Relaxed crystal structures

Ca23ZnSn4O32 (Cmmm), relaxed in r2SCANh:
{"group": "Cmmm", "cell": {"a": 13.34, "b": 13.45, "c": 9.475}, "sites": [["Ca", "2a", 0, 0, 0], ["Ca", "2b", 0.5, 0, 0], ["Ca", "2c", 0.5, 0, 0.5], ["Ca", "4e", 0.25, 0.25, 0], ["Ca", "4f", 0.25, 0.25, 0.5], ["Ca", "16r", 0.1226, 0.1245, 0.2536], ["Ca", "16r", 0.1259, 0.3753, 0.2497], ["Zn", "2d", 0, 0, 0.5], ["Sn", "4h", 0.2463, 0, 0.5], ["Sn", "4i", 0, 0.2501, 0], ["O", "4k", 0, 0, 0.2564], ["O", "4l", 0, 0.5, 0.2506], ["O", "8m", 0.25, 0.25, 0.2521], ["O", "8n", 0, 0.251, 0.2207], ["O", "8o", 0.2485, 0, 0.2799], ["O", "8p", 0.1099, 0.1394, 0], ["O", "8p", 0.1107, 0.3604, 0], ["O", "8q", 0.1322, 0.1068, 0.5], ["O", "8q", 0.1425, 0.3899, 0.5]]}

Ca23CrSn4O32 (P2/m), relaxed in r2SCANh:
{"group": "P2/m", "cell": {"a": 9.466, "b": 9.441, "c": 9.533, "beta": 90.14}, "sites": [["Ca", "1a", 0, 0, 0], ["Ca", "1b", 0, 0.5, 0], ["Ca", "1c", 0, 0, 0.5], ["Ca", "1d", 0.5, 0, 0], ["Ca", "1e", 0.5, 0.5, 0], ["Ca", "1f", 0, 0.5, 0.5], ["Ca", "1g", 0.5, 0, 0.5], ["Ca", "4o", 0.001, 0.2496, 0.2502], ["Ca", "4o", 0.2505, 0.2498, 0.0002], ["Ca", "4o", 0.2525, 0.2539, 0.5007], ["Ca", "4o", 0.4982, 0.2554, 0.7491], ["Cr", "1h", 0.5, 0.5, 0.5], ["Sn", "2m", 0.2505, 0, 0.7493], ["Sn", "2n", 0.2533, 0.5, 0.2491], ["O", "2i", 0, 0.25, 0], ["O", "2j", 0.5, 0.2495, 0], ["O", "2k", 0, 0.2526, 0.5], ["O", "2l", 0.5, 0.2672, 0.5], ["O", "2m", 0.0293, 0, 0.7489], ["O", "2m", 0.2501, 0, 0.9689], ["O", "2m", 0.2521, 0, 0.5292], ["O", "2m", 0.471, 0, 0.7472], ["O", "2n", 0.0321, 0.5, 0.2538], ["O", "2n", 0.2481, 0.5, 0.0293], ["O", "2n", 0.2671, 0.5, 0.47], ["O", "2n", 0.4715, 0.5, 0.2424], ["O", "4o", 0.2493, 0.2212, 0.7496], ["O", "4o", 0.2506, 0.2788, 0.2505]]}

Ca23CuSn4O32 (Amm2), relaxed in r2SCANh:
{"group": "Amm2", "cell": {"a": 9.425, "b": 13.424, "c": 13.44}, "sites": [["Ca", "2a", 0, 0, 0], ["Ca", "2a", 0, 0, 0.4994], ["Ca", "2b", 0.5, 0, 0.4995], ["Ca", "4d", 0, 0.2497, 0.2489], ["Ca", "4e", 0.5, 0.248, 0.7505], ["Ca", "8f", 0.2497, 0.1253, 0.6245], ["Ca", "8f", 0.2498, 0.1257, 0.3748], ["Ca", "8f", 0.2547, 0.1238, 0.875], ["Ca", "8f", 0.2583, 0.1231, 0.1249], ["Cu", "2b", 0.5, 0, 0.9892], ["Sn", "2a", 0, 0, 0.2486], ["Sn", "2a", 0, 0, 0.7505], ["Sn", "4e", 0.5, 0.2488, 0.0011], ["O", "4c", 0.2213, 0, 0.7499], ["O", "4c", 0.2216, 0, 0.2496], ["O", "4c", 0.2497, 0, 0.4994], ["O", "4c", 0.2771, 0, 0.9985], ["O", "4d", 0, 0.1087, 0.1369], ["O", "4d", 0, 0.1088, 0.8623], ["O", "4d", 0, 0.1102, 0.3588], ["O", "4d", 0, 0.11, 0.6403], ["O", "4e", 0.5, 0.1359, 0.8933], ["O", "4e", 0.5, 0.139, 0.6099], ["O", "4e", 0.5, 0.1425, 0.1127], ["O", "4e", 0.5, 0.1419, 0.3898], ["O", "8f", 0.2508, 0.2495, 0.75], ["O", "8f", 0.2785, 0.2494, 0.9999]]}

Ca23ZnSn4O32 (Cmmm), relaxed in PBEsol:
{"group": "Cmmm", "cell": {"a": 13.299, "b": 13.406, "c": 9.451}, "sites": [["Ca", "2a", 0, 0, 0], ["Ca", "2b", 0.5, 0, 0], ["Ca", "2c", 0.5, 0, 0.5], ["Ca", "4e", 0.25, 0.25, 0], ["Ca", "4f", 0.25, 0.25, 0.5], ["Ca", "16r", 0.1226, 0.1245, 0.2534], ["Ca", "16r", 0.1258, 0.3753, 0.2496], ["Zn", "2d", 0, 0, 0.5], ["Sn", "4h", 0.2465, 0, 0.5], ["Sn", "4i", 0, 0.25, 0], ["O", "4k", 0, 0, 0.2538], ["O", "4l", 0, 0.5, 0.2507], ["O", "8m", 0.25, 0.25, 0.2522], ["O", "8n", 0, 0.251, 0.2228], ["O", "8o", 0.2486, 0, 0.2779], ["O", "8p", 0.1111, 0.1385, 0], ["O", "8p", 0.1118, 0.3616, 0], ["O", "8q", 0.1312, 0.1079, 0.5], ["O", "8q", 0.1413, 0.3888, 0.5]]}

Ca23GaSn4O32 (Cm), relaxed in r2SCANh:
{"group": "Cm", "cell": {"a": 13.466, "b": 13.45, "c": 9.495, "beta": 90.16}, "sites": [["Ca", "2a", 0, 0, 0], ["Ca", "2a", 0.0011, 0, 0.501], ["Ca", "2a", 0.4973, 0, 0.0046], ["Ca", "4b", 0.1238, 0.3771, 0.754], ["Ca", "4b", 0.1262, 0.1246, 0.7511], ["Ca", "4b", 0.1267, 0.1239, 0.2498], ["Ca", "4b", 0.1295, 0.3732, 0.2444], ["Ca", "4b", 0.2455, 0.2499, 0.5017], ["Ca", "4b", 0.2525, 0.2462, 0.9992], ["Ca", "4b", 0.3755, 0.3737, 0.7511], ["Ca", "4b", 0.3772, 0.374, 0.25], ["Ca", "4b", 0.3778, 0.1263, 0.2615], ["Ca", "4b", 0.3799, 0.1227, 0.7412], ["Ga", "2a", 0.5282, 0, 0.4792], ["Sn", "2a", 0.2501, 0, 0.5007], ["Sn", "2a", 0.7547, 0, 0.4993], ["Sn", "4b", 0.0008, 0.2504, 0.0009], ["O", "2a", 0.0005, 0, 0.2503], ["O", "2a", 0.2509, 0, 0.7212], ["O", "2a", 0.252, 0, 0.2796], ["O", "2a", 0.503, 0, 0.7693], ["O", "2a", 0.5073, 0, 0.2687], ["O", "2a", 0.7503, 0, 0.7177], ["O", "2a", 0.7524, 0, 0.28], ["O", "2a", 0.9997, 0, 0.7507], ["O", "4b", 0.0009, 0.2503, 0.7805], ["O", "4b", 0.0026, 0.25, 0.2219], ["O", "4b", 0.1103, 0.1396, 0.0006], ["O", "4b", 0.1116, 0.3599, 0.0019], ["O", "4b", 0.1347, 0.3971, 0.4958], ["O", "4b", 0.1368, 0.1095, 0.5002], ["O", "4b", 0.2495, 0.2509, 0.7502], ["O", "4b", 0.2512, 0.2502, 0.251], ["O", "4b", 0.3499, 0.1168, 0.5004], ["O", "4b", 0.3589, 0.3883, 0.5004], ["O", "4b", 0.3905, 0.3595, 0.0007], ["O", "4b", 0.3918, 0.1396, 0.0046]]}

NaCa23Sn4O32 (Cmmm), relaxed in r2SCANh:
{"group": "Cmmm", "cell": {"a": 13.448, "b": 13.454, "c": 9.503}, "sites": [["Na", "2a", 0, 0, 0], ["Ca", "2b", 0.5, 0, 0], ["Ca", "2c", 0.5, 0, 0.5], ["Ca", "2d", 0, 0, 0.5], ["Ca", "4e", 0.25, 0.25, 0], ["Ca", "4f", 0.25, 0.25, 0.5], ["Ca", "16r", 0.124, 0.1236, 0.2481], ["Ca", "16r", 0.1252, 0.3748, 0.2509], ["Sn", "4h", 0.2496, 0, 0.5], ["Sn", "4i", 0, 0.2515, 0], ["O", "4k", 0, 0, 0.2568], ["O", "4l", 0, 0.5, 0.2499], ["O", "8m", 0.25, 0.25, 0.2496], ["O", "8n", 0, 0.2504, 0.2197], ["O", "8o", 0.2499, 0, 0.2794], ["O", "8p", 0.1104, 0.361, 0], ["O", "8p", 0.1119, 0.1444, 0], ["O", "8q", 0.1403, 0.1103, 0.5], ["O", "8q", 0.1399, 0.3901, 0.5]]}

Ca23MgSn4O32 (Cmmm), relaxed in r2SCANh:
{"group": "Cmmm", "cell": {"a": 13.346, "b": 13.445, "c": 9.473}, "sites": [["Ca", "2a", 0, 0, 0], ["Ca", "2b", 0.5, 0, 0], ["Ca", "2c", 0.5, 0, 0.5], ["Ca", "4e", 0.25, 0.25, 0], ["Ca", "4f", 0.25, 0.25, 0.5], ["Ca", "16r", 0.123, 0.1247, 0.2531], ["Ca", "16r", 0.1258, 0.3753, 0.2498], ["Mg", "2d", 0, 0, 0.5], ["Sn", "4h", 0.2462, 0, 0.5], ["Sn", "4i", 0, 0.25, 0], ["O", "4k", 0, 0, 0.2603], ["O", "4l", 0, 0.5, 0.2506], ["O", "8m", 0.25, 0.25, 0.2518], ["O", "8n", 0, 0.2509, 0.2206], ["O", "8o", 0.2487, 0, 0.2797], ["O", "8p", 0.1098, 0.1392, 0], ["O", "8p", 0.1107, 0.3603, 0], ["O", "8q", 0.1319, 0.1066, 0.5], ["O", "8q", 0.1424, 0.39, 0.5]]}

Ca23PdSn4O32 (Cmmm), relaxed in r2SCANh:
{"group": "Cmmm", "cell": {"a": 13.39, "b": 13.448, "c": 9.484}, "sites": [["Ca", "2a", 0, 0, 0], ["Ca", "2b", 0.5, 0, 0], ["Ca", "2c", 0.5, 0, 0.5], ["Ca", "4e", 0.25, 0.25, 0], ["Ca", "4f", 0.25, 0.25, 0.5], ["Ca", "16r", 0.123, 0.1245, 0.2533], ["Ca", "16r", 0.1256, 0.375, 0.2494], ["Pd", "2d", 0, 0, 0.5], ["Sn", "4h", 0.2491, 0, 0.5], ["Sn", "4i", 0, 0.2498, 0], ["O", "4k", 0, 0, 0.2497], ["O", "4l", 0, 0.5, 0.2503], ["O", "8m", 0.25, 0.25, 0.2515], ["O", "8n", 0, 0.2505, 0.2208], ["O", "8o", 0.2491, 0, 0.2802], ["O", "8p", 0.11, 0.1397, 0], ["O", "8p", 0.1103, 0.3602, 0], ["O", "8q", 0.1372, 0.1088, 0.5], ["O", "8q", 0.141, 0.3897, 0.5]]}

BaCa23Sn4O32 (Cmmm), relaxed in r2SCANh:
{"group": "Cmmm", "cell": {"a": 13.463, "b": 13.595, "c": 9.577}, "sites": [["Ba", "2a", 0, 0, 0], ["Ca", "2b", 0.5, 0, 0], ["Ca", "2c", 0.5, 0, 0.5], ["Ca", "2d", 0, 0, 0.5], ["Ca", "4e", 0.25, 0.25, 0], ["Ca", "4f", 0.25, 0.25, 0.5], ["Ca", "16r", 0.1253, 0.1276, 0.2545], ["Ca", "16r", 0.1254, 0.3761, 0.2498], ["Sn", "4h", 0.2499, 0, 0.5], ["Sn", "4i", 0, 0.2554, 0], ["O", "4k", 0, 0, 0.2651], ["O", "4l", 0, 0.5, 0.2509], ["O", "8m", 0.25, 0.25, 0.2527], ["O", "8n", 0, 0.2517, 0.22], ["O", "8o", 0.2486, 0, 0.2805], ["O", "8p", 0.1101, 0.3638, 0], ["O", "8p", 0.1137, 0.1512, 0], ["O", "8q", 0.1403, 0.3909, 0.5], ["O", "8q", 0.1412, 0.1107, 0.5]]}
